Relaxed structures: amorphous Si34Ge29Al28P9 oxide

A learned potential made each cell by melting and quenching, and DFT then relaxed it at 0 K.

A cell of the glass, with its volume free (Al9Ge10O65P3Si12), relaxed in r2SCAN+rVV10:
99
Lattice="11.5547 0 0 0 11.5547 0 0 0 11.5547" pbc="T T T"
Ge 8.676 6.208 0.244
O 8.739 7.898 0.417
O 10.288 5.532 0.61
O 0.775 4.202 0.826
O 1.706 8.532 0.768
O 5.259 0.439 1.04
Si 3.848 11.244 1.035
O 7.454 5.503 1.248
O 7.919 10.399 1.326
O 2.653 0.648 1.627
Al 6.738 0.225 1.845
O 7.757 1.627 1.818
O 3.997 10.041 2.138
O 2.509 5.537 2.182
Si 1.097 8.626 2.224
O 9.547 3.36 2.301
Si 1.384 4.394 2.346
O 4.414 7.408 2.326
O 0.463 10.059 2.501
O 5.015 4.88 2.625
O 0.008 7.489 2.634
P 8.413 2.59 2.807
Ge 6.735 5.072 2.775
O 2.056 3.04 2.852
Si 3.882 5.978 2.95
Ge 1.867 1.33 2.988
Si 8.22 10.156 2.961
Si 3.972 8.779 3.057
O 0.201 0.923 3.205
O 9.629 10.871 3.194
O 7.222 3.501 3.333
O 8.327 8.577 3.265
O 0.203 4.809 3.377
O 6.93 10.986 3.433
O 2.296 8.447 3.454
Si 11.184 10.976 3.548
Ge 11.231 6.364 3.909
O 8.703 1.74 4.105
O 6.921 6.242 4.064
O 2.727 0.858 4.483
O 3.486 6.234 4.49
Ge 8.161 7.373 4.498
O 4.609 8.997 4.488
O 9.648 6.425 4.565
Al 2.39 7.444 5.035
O 11.393 10.524 5.062
O 0.779 6.639 5.329
Si 9.168 2.064 5.628
O 10.677 1.588 5.885
O 8.703 3.639 5.859
P 2.794 0.678 6.02
O 7.82 8.182 5.965
Al 4.242 9.505 6.084
O 3.856 11.187 6.269
O 2.016 4.293 6.43
O 2.798 8.458 6.43
Al 11.321 0.031 6.45
O 6.083 4.363 6.614
O 1.494 0.318 6.67
O 3.269 1.997 6.657
O 8.326 1.284 6.805
Al 0.811 5.474 6.778
Si 7.682 4.231 6.973
O 5.321 9.017 7.314
Ge 7.007 8.721 7.402
Si 2.593 3.253 7.499
O 8.157 5.698 7.483
O 11.027 4.689 7.574
O 4.217 6.479 7.589
O 7.788 10.26 7.69
Ge 5.025 5.004 7.904
O 10.71 10.844 7.892
O 1.451 6.583 7.961
Al 2.961 7.562 7.996
Si 8.543 1.885 8.311
O 7.804 3.312 8.321
O 3.838 3.81 8.378
O 1.387 2.769 8.511
O 10.131 2.073 8.642
Ge 11.287 3.357 8.644
O 7.395 7.761 8.815
Si 7.552 6.156 8.93
O 6.128 5.416 9.211
O 10.946 8.205 9.194
Ge 10.927 9.948 9.345
Ge 7.809 10.791 9.332
O 7.845 0.956 9.423
Al 0.797 7.268 9.443
O 2.335 8.262 9.551
O 8.541 5.748 10.136
O 9.334 10.211 10.222
O 10.992 3.886 10.351
O 0.673 10.396 10.373
O 6.833 9.969 10.488
O 0.684 6.024 10.667
Al 2.091 9.513 10.875
O 3.384 10.594 11.212
P 11.45 4.935 11.359
Al 8.201 9.426 11.459

A cell of the glass, with its volume free (Al11Ge10O68P3Si12), relaxed in r2SCAN+rVV10:
104
Lattice="11.3725 0 0 0 11.3725 0 0 0 11.3725" pbc="T T T"
O 2.502 8.292 0.025
Ge 0.987 9.04 0.043
O 8.764 1.771 0.053
O 7.134 6.596 0.142
P 5.635 6.921 0.084
O 6.125 0.183 0.198
Si 0.535 3.798 0.154
Al 3.983 9.17 0.225
O 1.956 3.084 0.402
Ge 9.8 8.52 0.732
O 8.365 4.475 0.902
O 9.67 6.727 0.85
Al 9.24 0.23 0.952
O 4.021 1.78 0.999
Al 8.102 2.876 1.328
Si 8.249 6.018 1.25
O 4.998 6.81 1.429
O 8.159 8.703 1.362
Si 3.103 3.005 1.538
O 11.348 8.96 1.512
O 10.773 0.745 1.613
Ge 5.499 1.154 1.638
O 11.121 3.651 1.612
O 3.808 4.401 1.727
O 4.26 9.606 1.831
O 6.563 2.465 1.893
O 8.18 11.15 2.24
Ge 10.823 2.193 2.515
Al 4.228 5.788 2.647
Si 7.931 9.618 2.694
O 7.794 6.261 2.787
O 9.04 2.531 2.929
O 2.524 2.511 3.001
O 5.251 0.262 3.09
Si 4.981 10.009 3.186
O 6.484 9.342 3.313
O 2.994 6.68 3.448
O 9.156 9.025 3.62
O 5.477 5.358 3.759
O 0.207 2.121 4.067
Si 6.974 5.707 4.097
Si 1.59 2.996 4.215
O 1.219 4.549 4.158
Al 1.846 6.09 4.479
O 4.151 9.666 4.491
Ge 8.274 2.754 4.554
O 7.766 4.379 4.646
O 7.13 1.494 4.894
O 0.222 9.872 4.987
Ge 9.873 9.265 5.15
O 7.061 6.77 5.334
O 2.188 2.687 5.693
O 9.456 2.616 5.848
O 8.956 10.564 5.901
O 1.274 6.593 6.012
Al 3.9 10.069 6.117
O 2.283 10.881 6.105
O 10.001 7.918 6.224
P 0.886 10.354 6.33
Ge 6.656 0.936 6.496
O 5.654 10.869 6.553
O 10.691 4.865 6.715
O 11.309 0.066 6.901
Si 6.984 6.806 6.945
Si 10.238 3.354 7.025
O 5.571 2.228 7.061
Si 1.728 2.922 7.23
Si 0.676 5.673 7.173
O 0.939 9.178 7.307
O 0.166 2.521 7.461
O 8.188 5.823 7.499
O 5.623 6.06 7.55
O 7.024 8.296 7.54
O 4.189 9.091 7.491
Ge 9.528 11.21 7.457
O 8.01 0.807 7.628
O 1.747 4.524 7.622
Al 10.869 8.251 7.697
Al 5.814 9.503 7.85
O 2.719 1.974 8.097
Ge 4.411 2.295 8.36
O 9.238 3.402 8.414
O 0.143 6.692 8.394
O 9.931 9.637 8.429
Si 8.47 4.907 8.787
O 4.291 3.923 8.919
Ge 5.52 5.115 8.999
O 10.012 0.661 9.12
O 6.186 10.503 9.288
O 7.066 4.372 9.399
O 5.057 1.334 9.673
O 9.431 5.631 9.787
Al 10.584 10.512 9.849
Al 9.697 2.202 9.905
Al 10.94 6.323 10.212
P 5.329 11.301 10.258
O 11.096 2.986 10.407
O 0.835 10.45 10.42
O 4.985 5.934 10.458
O 10.944 8.095 10.524
O 4.02 10.612 10.566
O 5.393 8.315 10.911
O 0.654 5.335 11.074
O 9.542 10.237 11.24

A cell of the glass, with its volume free (Al9Ge10O65P3Si12), relaxed in r2SCAN+rVV10:
99
Lattice="11.2006 0 0 0 11.2006 0 0 0 11.2006" pbc="T T T"
Si 4.652 0.311 0.074
Si 7.096 4.853 0.065
O 8.438 10.688 0.225
Si 7.208 9.655 0.274
O 5.811 10.401 0.268
O 8.639 4.993 0.389
O 0.199 6.086 0.363
O 2.477 4.53 0.561
O 1.138 1.034 0.777
Al 0.072 7.739 1.123
Al 10.047 5.263 1.275
O 6.224 4.791 1.432
O 7.326 8.511 1.416
O 4.383 0.748 1.695
O 3.673 6.824 1.835
O 1.429 8.582 1.772
O 9.845 6.934 1.988
Al 2.85 5.29 2.103
O 4.227 9.506 2.428
Ge 1.166 0.939 2.467
O 10.525 4.191 2.54
Ge 8.612 8.083 2.501
O 9.702 9.444 2.49
Ge 2.929 8.174 2.556
Si 5.585 4.245 2.825
P 3.938 10.96 2.784
O 4.004 4.272 2.893
O 2.438 11.01 3.048
O 6.093 2.687 3.054
O 1.449 5.845 3.081
O 11.018 0.223 3.282
O 1.522 2.276 3.514
Si 10.433 10.049 3.794
Ge 0.187 4.941 3.869
O 4.677 0.224 4.052
O 6.228 5.093 4.082
O 8.016 7.744 4.069
O 2.879 8.176 4.31
Ge 5.747 1.627 4.367
O 0.129 8.874 4.45
O 10.068 5.696 4.818
O 7.14 0.877 4.928
O 9.242 10.196 4.945
Si 1.08 2.44 5.094
O 0.916 4.052 5.202
O 10.81 1.793 5.388
Ge 1.554 8.457 5.401
Al 8.631 8.565 5.438
O 4.842 2.496 5.622
Si 6.267 5.669 5.569
O 5.631 7.166 5.674
Al 8.072 11.123 5.96
Si 9.286 5.104 6.106
O 7.778 5.752 6.147
O 2.037 1.835 6.2
O 9.033 3.516 6.162
O 7.319 9.454 6.325
O 1.908 9.916 6.322
O 1.334 7.125 6.485
Si 9.859 2.194 6.63
O 5.354 4.717 6.593
O 9.512 8.011 6.748
Ge 5.908 8.457 6.797
O 4.731 9.658 6.912
O 8.959 0.931 7.013
P 5.02 3.246 6.969
O 10.039 5.587 7.5
Ge 3.101 9.859 7.623
Al 2.598 1.769 7.812
O 6.138 2.634 7.771
O 3.725 3.169 7.757
O 10.737 2.67 7.913
Si 9.853 7.109 7.978
O 3.3 0.251 8.22
Al 1.676 7.205 8.195
O 6.335 7.421 8.225
O 2.862 8.415 8.549
O 11.144 7.86 8.731
O 9.579 10.039 9.016
O 1.807 5.784 9.15
O 8.661 7.057 9.128
O 7.492 0.919 9.286
O 1.513 1.761 9.312
Si 11.188 2.437 9.437
Al 6.375 2.22 9.5
P 7.202 7.371 9.49
O 0.917 10.241 9.646
Si 10.862 9.282 9.693
Ge 8.918 0.239 9.887
O 7.16 8.776 10.063
O 10.201 1.394 10.182
O 6.807 3.716 10.216
O 0.104 3.794 10.287
O 5.062 1.582 10.43
Al 1.755 0.306 10.482
O 6.683 6.328 10.457
Ge 1.321 5.043 10.619
O 3.283 10.836 10.868
O 10.506 8.675 11.108

A cell of the glass, with its volume free (Al9Ge10O63P3Si11), relaxed in r2SCAN+rVV10:
96
Lattice="11.1905 0 0 0 11.1905 0 0 0 11.1905" pbc="T T T"
O 1.639 0.878 0.113
Ge 2.117 4.331 0.167
O 0.543 9.508 0.179
O 9.683 7.585 0.31
Al 2.03 10.361 0.413
P 0.566 1.842 0.527
O 4.977 3.198 0.513
Si 5.938 8.886 0.729
Ge 10.383 9.007 1.02
O 1.189 3.124 1.124
O 5.895 5.467 1.08
O 3.382 4.99 1.243
Ge 9.032 0.756 1.324
O 7.268 8.304 1.325
O 8.021 2.272 1.424
P 4.832 4.4 1.444
O 9.169 10.181 1.486
O 10.782 1.277 1.58
O 4.996 9.447 1.89
O 2.538 10.333 2.038
Al 8.32 8.074 2.706
O 10.303 8.248 2.67
O 5.086 4.132 2.89
Si 3.886 10.18 2.866
Ge 7.892 2.554 3.149
O 8.261 6.401 3.093
O 8.532 0.76 3.22
O 4.448 0.415 3.38
O 1.831 7.456 3.425
O 8.997 3.819 3.56
O 4.327 6.744 3.677
O 10.723 5.795 3.92
Ge 0.178 7.411 3.862
O 8.143 9.281 3.932
Si 9.127 5.398 3.985
O 6.511 2.471 4.152
O 3.636 9.249 4.174
Al 4.757 5.204 4.309
Si 3.215 7.678 4.339
Si 8.25 10.783 4.393
Al 5.48 1.121 4.499
O 3.289 4.338 4.719
O 6.748 11.157 5.008
O 2.06 1.913 5.265
O 11.114 8.305 5.328
O 9.27 0.032 5.522
O 6.006 5.397 5.48
O 8.675 5.55 5.521
Si 2.523 3.442 5.727
O 2.947 7.347 5.885
O 1.093 4.172 6.221
O 0.526 10.784 6.248
Si 7.289 5.82 6.33
O 5.123 1.197 6.351
Ge 1.565 0.895 6.628
Si 0.174 9.196 6.643
Al 6.725 0.476 6.727
O 9.95 3.451 6.772
O 7.37 7.331 6.896
O 7.758 1.805 7.036
O 3.441 3.169 7.052
Al 9.27 11.016 7.228
P 0.19 3.543 7.303
O 9.848 9.296 7.315
O 7.559 10.351 7.505
O 2.968 0.602 7.631
Si 4.111 1.784 7.55
O 0.729 2.142 7.619
O 7.437 4.73 7.583
Al 2.706 7.718 7.553
O 1.305 8.757 7.641
Ge 8.36 3.293 7.661
Al 8.134 8.647 7.687
O 4.245 8.362 8.231
O 9.974 0.742 8.463
O 2.092 6.397 8.549
O 0.223 4.328 8.589
O 4.946 2.058 8.878
O 10.235 6.643 9.139
O 8.771 2.974 9.319
Ge 0.637 5.943 9.298
O 8.261 8.391 9.375
O 5.287 4.967 9.574
Si 9.587 1.626 9.723
Ge 4.47 9.007 9.788
Al 4.578 3.4 9.946
O 2.832 3.56 10.011
Si 9.003 7.183 10.093
O 7.864 6.037 10.375
O 3.046 9.668 10.41
O 10.938 2.25 10.473
Ge 6.15 6.016 10.605
O 5.823 9.878 10.586
O 8.836 0.678 10.765
O 5.235 7.593 10.923
O 0.947 5.569 10.996

A cell of the glass, with its volume free (Al10Ge10O67P4Si11), relaxed in r2SCAN+rVV10:
102
Lattice="11.3696 0 0 0 11.3696 0 0 0 11.3696" pbc="T T T"
O 10.734 6.567 0.017
Ge 4.136 7.928 0.004
O 3.92 3.847 0.178
O 6.536 5.386 0.284
P 8.276 10.995 0.254
Al 7.137 6.989 0.388
O 0.712 8.938 0.45
Si 11.175 5.134 0.647
Al 3.022 5.229 0.768
O 7.159 0.379 0.948
O 1.337 4.905 0.867
O 5.604 7.731 0.98
O 2.006 11.163 1.13
O 3.294 8.917 1.167
O 7.964 3.476 1.288
O 9.175 10.273 1.269
Si 1.84 9.568 1.427
Ge 3.361 0.827 1.464
O 7.914 7.626 1.851
O 10.344 4.782 2.002
O 2.615 2.249 2.162
O 3.674 5.635 2.334
O 4.607 0.141 2.419
Al 6.337 0.019 2.516
Al 8.55 9.167 2.455
Ge 8.87 4.141 2.639
Al 6.243 8.065 2.586
O 6.828 9.71 2.742
O 1.488 9.382 3.038
O 7.116 0.949 3.714
Si 2.804 2.738 3.69
O 8.309 5.469 3.715
O 8.918 2.853 3.78
Si 2.988 5.557 3.759
O 1.762 6.681 3.816
O 6.069 7.076 3.931
O 9.413 9.119 3.921
O 4.394 2.94 3.98
O 2.118 4.18 3.955
O 10.47 6.477 4.305
O 3.926 8.525 4.417
Si 7.773 2.045 4.637
Ge 2.291 9.041 4.553
O 2.151 1.672 4.726
P 9.129 5.927 4.969
O 3.889 5.835 5.086
Ge 0.625 6.572 5.12
Ge 4.941 7.252 5.221
Si 5.019 2.572 5.448
O 6.595 2.92 5.359
Si 8.799 8.851 5.37
O 8.486 7.212 5.534
O 4.734 0.936 5.627
O 2.363 10.434 5.609
O 11.007 0.206 5.705
O 7.464 9.629 5.7
Ge 3.029 0.627 5.823
O 1.148 8.163 5.806
O 8.645 1.481 5.891
O 9.399 4.89 5.974
Si 10.126 1.399 6.427
O 0.76 5.598 6.532
O 10.009 9.168 6.47
O 10.971 2.729 6.604
O 4.145 3.258 6.606
O 5.691 7.629 6.701
Si 10.794 10.477 6.9
Al 6.545 9.132 7.1
Ge 0.16 4.194 7.396
O 2.518 1.116 7.492
O 3.137 8.322 7.633
Al 1.444 8.388 7.697
O 5.3 10.201 7.696
O 9.988 0.308 7.817
O 0.756 10.096 7.753
Al 3.068 2.857 7.892
O 1.593 3.702 8.216
O 7.838 8.968 8.254
O 10.306 4.816 8.598
Ge 4.107 9.387 8.626
Al 1.753 0.004 8.732
O 9.761 2.493 9.135
O 0.769 7.621 9.088
O 4.099 2.749 9.302
O 2.955 10.412 9.447
Al 10.301 0.883 9.551
O 0.599 0.758 9.703
P 9.741 3.885 9.691
Si 8.35 8.758 9.722
O 9.964 9.025 9.942
O 4.914 8.575 9.967
O 8.293 4.235 10.081
O 7.975 7.344 10.338
Ge 11.288 8.015 10.541
P 4.53 2.752 10.741
O 7.635 9.938 10.691
O 9.142 0.545 10.784
O 6.095 2.9 10.797
O 10.62 3.971 10.938
O 3.255 6.52 11.014
O 4.175 1.371 11.329
Si 7.195 4.004 11.329

A cell of the glass, with its volume free (Al9Ge10O65P3Si12), relaxed in r2SCAN+rVV10:
99
Lattice="11.2927 0 0 0 11.2927 0 0 0 11.2927" pbc="T T T"
Si 3.322 0.299 0.211
O 2.135 1.342 0.198
Ge 6.702 4.291 0.259
O 10.406 8.504 0.392
O 5.719 7.933 0.521
O 7.84 0.8 0.591
O 4.764 1.065 0.626
Si 0.509 4.925 0.594
O 2.066 8.227 0.631
O 10.148 1.795 0.703
O 10.514 5.854 0.74
Si 9.569 7.189 0.685
Al 10.8 10.035 1.039
O 3.747 6.139 1.242
O 6.372 2.822 1.337
O 3.223 10.512 1.41
P 9.062 1.066 1.478
O 3.536 3.343 1.704
Ge 5.527 6.683 1.721
O 6.547 5.291 1.79
Si 2.276 9.285 1.788
O 9.59 10.974 1.907
Ge 4.871 2.273 2.018
O 1.31 5.081 1.994
O 8.763 7.379 2.086
Ge 2.995 4.87 2.288
O 0.822 9.837 2.274
O 8.699 1.909 2.697
O 3.035 8.571 3.077
O 5.379 7.161 3.391
O 4.942 1.536 3.523
Si 8.919 8.062 3.549
O 10.22 8.932 3.773
O 3.344 5.165 3.941
O 7.597 8.891 3.945
O 0.501 0.561 4.016
Al 0.205 10.089 4.062
Al 8.762 2.681 4.256
O 9.458 4.357 4.275
Ge 4.508 6.289 4.642
O 8.886 6.772 4.584
P 2.906 8.839 4.604
O 7.347 0.116 4.654
Al 6.119 1.337 4.8
O 7.067 2.875 4.869
O 1.467 9.099 4.894
O 3.735 10.066 4.975
Si 7.396 9.904 5.203
P 9.187 5.455 5.282
O 3.46 7.588 5.328
Si 11.158 1.055 5.415
O 9.809 1.888 5.353
O 5.39 5.377 5.752
O 10.844 10.762 5.882
O 6.013 9.501 5.976
O 5.129 0.732 6.094
Al 6.565 4.133 6.078
O 8.045 5.075 6.19
O 10.408 5.762 6.206
Si 4.765 10.49 6.241
O 8.54 9.623 6.313
O 0.89 1.778 6.46
O 10.85 8.379 6.683
Si 10.024 9.774 6.9
O 6.038 3.125 7.371
Si 10.647 6.949 7.355
O 4.004 10.141 7.611
Ge 1.486 2.088 8.058
O 0.701 6.478 8.139
O 2.995 1.249 8.265
O 1.836 3.798 8.349
O 9.343 7.203 8.278
O 10.051 10.328 8.392
O 1.549 10.352 8.583
Si 3.038 10.932 8.634
Ge 6.712 2.253 8.665
O 8.499 2.502 8.725
O 7.826 5.203 8.897
O 6.726 7.592 9.024
O 10.456 4.537 9.121
Ge 0.825 5 9.068
Si 8.124 6.759 9.223
O 0.318 1.489 9.265
Al 0.086 10.937 9.287
O 6.349 0.716 9.398
Ge 8.879 3.969 9.584
O 3.842 7.277 9.799
O 3.65 10.809 10.137
Ge 5.514 7.126 10.194
O 6.241 2.999 10.265
O 5.671 5.435 10.638
O 1.488 5.71 10.66
O 8.502 6.932 10.788
O 0.078 11.033 11.026
Al 6.391 1.371 11.085
Al 0.428 1.673 11.147
Al 2.786 6.923 11.108
O 0.512 3.495 11.228
O 8.458 4.085 11.291
